Relaxed structures from a DFT study of a regular O atom near the interface of amorphous HfO2 on amorphous In3GaZn2O8

They can include metastable forms and reference structures, such as a clean host or a free molecule. Learned potentials proposed many of the starting structures, and made any amorphous part.

A reaction's end (Ga10HHf40In30O160Zn20, charge +1), relaxed in HSE06:
261
Lattice="11 0 0 0 11 0 0 0 26.6804" pbc="T T T"
O 4.311 5.705 0.301
In 1.76 9.22 0.266
O 5.135 10.924 0.484
Ga 0.829 4.098 0.736
O 3.577 8.286 0.682
O 10.475 5.403 0.881
In 9.653 1.838 0.965
Zn 5.148 1.824 1.088
O 0.422 7.785 1.096
O 7.041 5.331 1.463
O 7.347 9.663 1.476
O 8.891 7.393 1.644
Zn 6.961 7.492 1.704
In 9.657 9.414 1.793
In 1.907 0.954 1.925
O 0.613 2.603 1.902
O 0.736 10.207 1.888
O 1.93 5.079 1.955
In 4.819 9.558 2.044
In 3.683 6.501 2.079
Zn 7.242 0.372 2.428
O 3.598 2.148 2.392
In 8.92 5.262 2.363
Ga 0.75 6.484 2.402
O 9.245 0.392 2.474
O 6.465 2.266 2.525
Zn 5.974 4.117 2.471
O 9.189 3.198 2.767
O 5.34 7.651 2.801
O 3.109 10.444 2.948
Zn 3.039 3.815 3.243
O 2.154 7.4 3.209
O 4.619 5.038 3.431
O 5.75 10.72 3.607
O 10.519 5.977 3.652
In 1.532 9.267 3.716
Zn 4.208 0.9 3.871
O 10.275 9.107 3.89
Zn 7.794 2.459 3.993
In 0.025 3.348 4.011
O 7.912 5.626 4.246
O 0.667 1.273 4.308
In 9.943 0.118 4.544
O 1.876 3.99 4.736
In 5.738 6.576 4.696
In 9.238 7.39 4.665
O 7.268 8.107 4.794
O 8.004 0.672 4.931
In 6.62 9.918 5.366
O 3.461 1.316 5.534
O 9.806 3.666 5.633
O 7.069 3.098 5.693
O 3.809 6.898 5.679
O 1.832 9.281 5.757
Ga 8.097 4.657 5.864
In 2.598 5.237 6.231
In 1.52 1.099 6.273
O 4.728 9.691 6.345
O 6.328 5.522 6.363
O 10.642 0.013 6.539
Ga 3.334 8.455 6.538
O 9.877 7.912 6.55
Ga 4.248 0.39 6.939
Zn 5.512 3.583 6.902
In 7.62 1.421 6.962
Zn 0.299 9.148 6.991
O 7.45 10.354 7.214
O 5.565 1.559 7.404
O 3.842 4.261 7.507
O 8.823 5.292 7.457
O 1.012 5.492 7.48
In 10.572 3.951 7.674
O 2.721 0.258 7.922
O 0.848 2.234 7.925
Ga 9.146 7.026 7.948
O 9.081 2.299 8.068
Zn 6.359 6.045 8.19
O 2.805 8.092 8.263
In 10.294 0.562 8.582
O 7.535 7.544 8.739
O 6.334 4.075 8.814
O 0.465 9.748 8.871
Zn 1.465 6.7 8.983
In 7.033 9.648 9.102
O 10.41 7.005 9.291
Zn 5.428 1.319 9.432
Zn 2.123 1.921 9.373
In 2.596 9.769 9.543
In 4.301 4.457 9.562
O 5.026 10.385 9.572
O 7.298 1.253 9.723
O 9.032 10.034 9.746
In 8.022 3.353 9.755
O 10.033 4.224 9.795
O 5.263 6.408 9.837
O 3.982 2.445 9.89
O 2.651 5.646 10.255
Ga 10.495 8.787 10.271
O 10.422 1.189 10.528
O 2.308 0.437 10.749
O 1.316 8.026 10.725
Ga 9.796 5.893 10.784
In 6.997 7.041 10.998
In 3.766 7.174 11.133
O 1.647 2.957 11.194
O 8.005 5.258 11.166
O 6.64 9.057 11.167
In 8.519 0.579 11.257
O 9.161 7.652 11.328
O 3.569 9.14 11.534
Ga 5.159 10.12 11.537
In 10.607 3.021 11.583
O 8.512 2.7 11.773
Zn 0.752 0.375 11.86
In 3.556 1.911 11.928
O 4.039 4.063 12.107
In 2.026 4.777 12.116
O 10.793 9.68 12.097
O 5.42 0.877 12.217
O 10.868 5.223 12.176
O 5.395 6.745 12.546
In 1.306 8.311 12.798
Zn 8.046 4.205 12.909
O 8.051 10.695 13.028
In 9.109 8.792 13.084
O 10.825 1.519 13.164
O 2.591 6.593 13.183
Ga 4.97 5.092 13.27
O 2.615 1.009 13.571
O 5.196 9.857 13.672
O 6.389 4.094 13.798
O 10.684 7.483 13.87
O 1.235 3.94 13.963
Zn 5.863 8.05 13.977
O 7.721 7.741 14.099
Hf 6.358 0.415 14.205
Zn 3.37 10.366 14.332
O 9.184 4.606 14.429
Hf 10.964 5.575 14.381
Zn 9.784 0.753 14.702
Hf 1.191 2.038 14.689
O 2.221 8.769 14.67
O 4.318 5.303 15.008
O 5.211 1.93 15.094
Hf 3.133 6.992 15.346
O 8.072 0.463 15.389
O 0.488 10.97 15.402
Zn 8.286 6.72 15.569
O 10.444 2.464 15.669
O 4.887 7.981 15.673
Hf 5.824 3.9 15.767
O 1.479 5.926 15.836
O 2.46 2.387 16.24
O 5.863 10.771 16.186
O 10 5.954 16.27
O 3.119 10.725 16.29
O 7.481 2.813 16.397
O 6.96 5.448 16.39
Hf 9.247 3.875 16.451
Hf 1.369 9.748 16.666
Hf 4.341 1.22 16.839
O 7.636 7.943 17.068
Hf 5.808 8.942 17.197
Hf 7.781 0.926 17.314
O 4.668 3.4 17.34
O 2.499 7.837 17.295
O 10.796 8.301 17.38
O 0.129 4.127 17.62
Hf 0.632 6.426 17.649
O 9.468 10.695 17.67
Hf 2.01 3.325 17.918
O 9.248 2.089 18.249
O 8.621 4.66 18.247
O 5.942 1.276 18.323
Hf 7.068 6.035 18.348
Hf 9.039 8.822 18.34
O 5.299 7.401 18.428
O 4.486 9.902 18.533
O 7.219 10.03 18.522
O 1.293 10.678 18.476
O 3.366 1.901 18.679
O 2.171 5.197 18.719
O 0.901 2.138 19.132
Hf 10.486 0.577 19.224
O 5.965 4.828 19.333
Hf 5.24 3.005 19.424
Hf 10.044 3.69 19.444
Hf 3.588 8.154 19.35
O 10.672 5.899 19.524
O 8.335 7.206 19.504
O 1.479 7.74 19.76
O 10.019 9.501 20.001
Hf 5.901 10.7 20.027
Hf 2.507 0.669 20.07
O 6.83 2.474 20.501
Hf 1.513 5.8 20.631
O 4.524 1.042 20.725
O 9.837 1.948 20.708
O 3.605 6.589 20.65
O 2.724 9.71 20.743
O 8.751 4.526 20.786
O 5.093 9.046 20.923
O 0.648 0.197 21.001
O 0.501 3.997 21.033
O 4.285 3.689 21.128
Hf 9.284 6.387 21.139
Hf 0.704 9.097 21.197
O 7.33 10.696 21.381
O 2.314 1.921 21.705
O 0.085 7.008 21.901
Hf 7.461 3.521 21.982
Hf 0.343 2.147 22.052
O 8.036 7.675 22.102
Hf 4.368 5.486 22.184
O 6.387 5.249 22.328
O 2.238 5.667 22.535
Hf 4.153 2.152 22.627
Hf 3.922 9.133 22.583
Hf 8.197 9.593 22.681
O 1.972 8.572 22.836
O 10.217 9.441 22.822
O 4.177 0.037 23.12
O 8.794 5.419 23.148
O 6.185 2.411 23.258
O 8.874 2.647 23.278
O 4.836 7.347 23.269
O 4.008 4.054 23.599
O 0.611 0.692 23.732
Hf 7.185 6.653 23.726
O 0.447 3.252 23.798
Hf 1.302 6.893 23.801
O 7.195 8.759 24.243
O 8.612 10.972 24.288
Hf 9.752 4.187 24.5
O 3.241 1.862 24.577
Hf 7.517 1.791 24.686
Hf 10.511 10.282 24.705
O 3.839 9.184 24.846
O 6.135 0.281 24.926
O 10.842 5.954 24.891
O 5.732 5.752 24.981
O 2.775 6.338 25.031
Hf 4.141 0.122 25.241
Hf 1.187 1.916 25.26
O 0.577 8.53 25.253
O 8.074 3.588 25.5
O 8.243 6.554 25.536
Hf 3.903 4.24 25.577
Hf 4.437 7.321 25.553
H 7.025 7.458 26.118
Hf 7.302 10.023 26.09
O 10.882 0.599 26.216
O 10.608 3.135 26.186
O 5.342 3.106 26.346
O 2.173 3.524 26.279
Zn 6.777 4.746 26.331
O 9.287 9.22 26.257
Hf 10.003 7.145 26.366
O 2.425 0.276 26.506
O 6.289 8.028 26.5
O 7.962 0.996 26.632
